Relaxed point defects in NiIrGe2 (P21/m)

Each is one defect in a periodic cell, named by the atoms that it adds and removes. Nearby atoms may have rearranged, and its site needn't be the most stable one. Unless it was free, the lattice is the bulk crystal's, which may come from another functional.

One Ni vacancy (Ge32Ir16Ni15), relaxed in r2SCAN:
63
Lattice="-10.5673 0 -0.0374 -5.2934 7.1982 6.1407 10.5868 0 -12.2814" pbc="T T T"
Ir 2.64 0.9 -11.067
Ir 8.006 0.9 -11.056
Ni 5.351 0.9 -10.51
Ge 1.57 2.667 -9.734
Ge 6.895 2.693 -9.701
Ge -1.507 0.9 -8.816
Ge 3.708 0.9 -8.759
Ni -0.015 2.697 -7.923
Ni 5.271 2.686 -7.921
Ir -2.626 2.682 -7.432
Ir 2.654 2.685 -7.404
Ge -4.271 0.9 -6.721
Ge 1.004 0.9 -6.703
Ge -4.268 4.481 -6.731
Ge 1.007 4.492 -6.708
Ge -0.994 2.705 -5.608
Ge 4.298 2.709 -5.589
Ge -0.979 6.304 -5.603
Ge 4.282 6.32 -5.57
Ir -2.631 0.9 -4.91
Ir 2.653 0.9 -4.888
Ir -2.627 4.505 -4.916
Ir 2.643 4.49 -4.898
Ni -5.248 0.9 -4.398
Ni 0.033 0.9 -4.379
Ni -5.246 4.549 -4.403
Ni 0.033 4.499 -4.369
Ge -3.699 2.712 -3.581
Ge -3.723 6.33 -3.594
Ge 1.601 6.305 -3.56
Ge 1.583 2.695 -3.541
Ge -6.864 0.9 -2.611
Ge -1.591 0.9 -2.598
Ge -6.86 4.511 -2.626
Ge -1.594 4.509 -2.6
Ni -5.308 2.704 -1.798
Ni -5.309 6.301 -1.782
Ni -0.022 6.312 -1.78
Ni -0.028 2.689 -1.73
Ir -7.919 2.714 -1.274
Ir -2.643 2.706 -1.26
Ir -7.92 6.316 -1.292
Ir -2.64 6.312 -1.263
Ge -9.54 0.9 -0.583
Ge -4.283 0.9 -0.564
Ge -9.561 4.517 -0.59
Ge -4.286 4.506 -0.567
Ge -6.272 2.694 0.538
Ge -6.287 6.293 0.533
Ge -1.011 2.677 0.57
Ge -0.996 6.289 0.552
Ir -7.92 4.493 1.224
Ir -2.65 4.508 1.242
Ni -10.54 4.449 1.737
Ni -5.26 4.498 1.772
Ge -8.992 6.286 2.56
Ge -3.71 6.302 2.6
Ge -12.154 4.487 3.515
Ge -6.888 4.489 3.541
Ni -10.602 6.293 4.343
Ni -5.321 6.309 4.41
Ir -13.213 6.284 4.867
Ir -7.936 6.292 4.881

One Ir vacancy (Ge32Ir15Ni16), relaxed in r2SCAN:
63
Lattice="-10.5673 0 -0.0374 -5.2934 7.1982 6.1407 10.5868 0 -12.2814" pbc="T T T"
Ir 7.959 0.9 -11.023
Ni 0.093 0.9 -10.451
Ni 5.335 0.9 -10.497
Ge 1.507 2.673 -9.73
Ge 6.917 2.715 -9.684
Ge -1.602 0.9 -8.732
Ge 3.871 0.9 -8.726
Ni -0.028 2.71 -7.903
Ni 5.285 2.743 -7.912
Ir 2.646 2.634 -7.479
Ir -2.631 2.719 -7.388
Ge -4.267 0.9 -6.731
Ge 0.96 0.9 -6.672
Ge 1.017 4.505 -6.707
Ge -4.254 4.552 -6.726
Ge -1.001 2.729 -5.57
Ge 4.287 2.693 -5.627
Ge 4.301 6.302 -5.563
Ge -1.027 6.392 -5.57
Ir -2.629 0.9 -4.912
Ir 2.657 0.9 -4.926
Ir 2.646 4.47 -4.892
Ir -2.637 4.605 -4.908
Ni -5.235 0.9 -4.421
Ni 0.037 0.9 -4.361
Ni -5.267 4.468 -4.392
Ni 0.033 4.519 -4.373
Ge -3.666 2.724 -3.581
Ge -3.786 6.325 -3.589
Ge 1.582 2.672 -3.541
Ge 1.624 6.283 -3.544
Ge -6.825 0.9 -2.666
Ge -1.575 0.9 -2.599
Ge -6.862 4.471 -2.592
Ge -1.583 4.492 -2.581
Ni -5.295 2.698 -1.812
Ni -5.321 6.287 -1.762
Ni -0.008 6.255 -1.771
Ni -0.009 2.645 -1.738
Ir -7.916 2.612 -1.259
Ir -2.647 6.364 -1.338
Ir -2.629 2.681 -1.243
Ir -7.925 6.279 -1.247
Ge -9.547 4.445 -0.586
Ge -4.277 4.493 -0.566
Ge -4.299 0.9 -0.543
Ge -9.436 0.9 -0.307
Ge -1.006 6.305 0.514
Ge -6.32 2.606 0.571
Ge -0.993 2.695 0.578
Ge -6.294 6.269 0.571
Ir -7.93 4.393 1.233
Ir -2.647 4.528 1.248
Ni -10.561 4.53 1.749
Ni -5.26 4.479 1.767
Ge -8.96 6.274 2.56
Ge -3.711 6.326 2.6
Ge -12.155 4.526 3.549
Ge -6.876 4.506 3.56
Ni -10.588 6.3 4.329
Ni -5.303 6.352 4.403
Ir -7.922 6.317 4.897
Ir -13.209 6.386 4.882

One Ge vacancy (Ge31Ir16Ni16), relaxed in r2SCAN:
63
Lattice="-10.5673 0 -0.0374 -5.2934 7.1982 6.1407 10.5868 0 -12.2814" pbc="T T T"
Ir 2.647 0.9 -11.065
Ir 7.945 0.9 -11.028
Ni 0.042 0.9 -10.544
Ni 5.302 0.9 -10.494
Ge 1.569 2.695 -9.721
Ge 6.886 2.686 -9.684
Ge -1.527 0.9 -8.746
Ge 3.621 0.9 -8.7
Ni -0.023 2.728 -7.935
Ni 5.272 2.653 -7.912
Ir -2.618 2.689 -7.414
Ir 2.619 2.745 -7.434
Ge -4.266 0.9 -6.7
Ge -4.267 4.466 -6.718
Ge 0.984 4.481 -6.694
Ge -0.916 2.66 -5.638
Ge 4.237 2.664 -5.617
Ge -1.012 6.308 -5.618
Ge 4.287 6.286 -5.58
Ir -2.615 0.9 -4.899
Ir 2.594 0.9 -4.85
Ir -2.62 4.481 -4.899
Ir 2.643 4.496 -4.889
Ni -5.253 0.9 -4.413
Ni -5.254 4.456 -4.432
Ni 0.025 4.533 -4.377
Ni 0.027 0.9 -4.344
Ge -3.696 2.691 -3.569
Ge 1.536 2.708 -3.571
Ge -3.724 6.303 -3.58
Ge 1.592 6.312 -3.544
Ge -6.884 0.9 -2.645
Ge -1.591 0.9 -2.575
Ge -6.86 4.499 -2.623
Ge -1.573 4.505 -2.588
Ni -5.323 2.691 -1.79
Ni -5.316 6.27 -1.794
Ni -0.021 6.344 -1.771
Ni -0.038 2.73 -1.74
Ir -7.945 2.703 -1.303
Ir -2.656 2.715 -1.255
Ir -7.912 6.309 -1.274
Ir -2.674 6.252 -1.293
Ge -9.582 0.9 -0.594
Ge -4.287 0.9 -0.553
Ge -9.56 4.531 -0.577
Ge -4.31 4.516 -0.554
Ge -6.305 2.69 0.522
Ge -6.209 6.337 0.503
Ge -1.057 6.333 0.524
Ge -1.007 2.712 0.56
Ir -7.913 4.516 1.242
Ir -2.65 4.502 1.252
Ni -10.547 4.542 1.709
Ni -5.268 4.465 1.763
Ge -8.989 6.307 2.572
Ge -3.758 6.29 2.57
Ge -12.153 4.499 3.518
Ge -6.867 4.493 3.552
Ni -10.617 6.306 4.351
Ni -5.331 6.267 4.4
Ir -13.238 6.295 4.837
Ir -7.949 6.282 4.886
